Computed properties of NaHg2GaS4 (P1)

NaHg2GaS4 was built from AgHg2GaS4 (I-42m; itself a constructed crystal) by replacing Ag by Na, then rearranging the Na and Hg atoms into a pattern of space group P1.

Method
PBEsol: plane-wave DFT (VASP), gave the structure
G0W0@HSE06: many-body GW (VASP), at the PBEsol geometry

Computing times, on virtual CPUs of a shared Intel Xeon server
Method | k-points | One run
PBEsol (VASP) | 4×4×3 | not given
r2SCAN (GPAW) | 4×4×3 | 18 min on 8 CPUs
HSE06 (VASP) | 2×2×2 | not given
HSE12s (VASP) | 2×2×2 | not given
G0W0@HSE06 (VASP) | 2×2×1 | not given
evGW0@r2SCAN (VASP) | 2×2×1 | not given
One run is the wall time to compute the 16-atom cell from scratch, at fixed geometry with those k-points, plus any analysis of its bands, orbitals and charges, which differs between methods.

The G0W0@HSE06 gap is rough, as its basis and k-mesh aren't fully converged. Spin-orbit coupling is left out of the properties listed below, though the crystal holds Hg. The formation energy's elemental references include the S8 molecule.

Properties
Property | Method and value
Band gap (eV) | PBEsol gives 0.57, G0W0@HSE06 gives 1.87
Formation energy (eV/atom) | PBEsol gives −0.534
Volume per atom (Å³) | PBEsol gives 24.24

In PBEsol the gap is direct in this ordered cell; the valence edge is mainly S p; the conduction edge is mainly Hg s and S s. The self-consistent evGW0@r2SCAN in the program VASP gives a band gap of 1.66 eV.

Stability
At 0 K, the machine-learned potential PET-OMat-S finds no imaginary vibration at the zone centre. In PBEsol another ordering, of space group Fmm2, lies 26 meV/atom lower.

Structure
The crystal is triclinic, P1 (No. 1), with a = 6.913 Å, b = 7.001 Å, c = 8.389 Å, α = 89.5°, β = 89.8°, γ = 72.8°. Its sites are S (0.375, 0.845, 0.012), (0.903, 0.335, 0.505), (0.866, 0.881, 0.705), (0.397, 0.375, 0.237), (0.852, 0.401, 0.004), (0.343, 0.877, 0.491), (0.395, 0.396, 0.781), (0.881, 0.879, 0.263); Ga (0.506, 0.516, 0.010), (0.998, 0.982, 0.488); Na (0.977, 0.001, 0.980), (0.474, 0.003, 0.752); Hg (0.515, 0.501, 0.508), (0.006, 0.500, 0.256), (0.013, 0.522, 0.763), (0.500, 0.986, 0.246).